Relaxed structures from a DFT study of the gas-phase insertion In(CH3)3 + SiF2 → In(SiF2CH3)(CH3)2

They can include metastable forms and fragments. Learned potentials proposed many of the starting structures.

A free molecule (3 C, 2 F, 9 H, 1 In and 1 Si atoms, singlet), relaxed in ωB97X-D3(BJ):
16
pbc="F F F"
In 0.077 0.889 0.184
C 2.227 0.964 0.147
H 2.608 0.698 -0.852
H 2.61 1.961 0.414
H 2.643 0.232 0.859
C -1.026 2.61 0.839
H -1.137 3.311 -0.005
H -2.033 2.345 1.192
H -0.491 3.141 1.641
C -0.224 -2.862 -0.483
H 0.717 -2.826 -1.055
H -0.846 -3.678 -0.885
H 0.021 -3.097 0.565
Si -1.114 -1.239 -0.599
F -2.512 -1.417 0.185
F -1.521 -1.032 -2.149
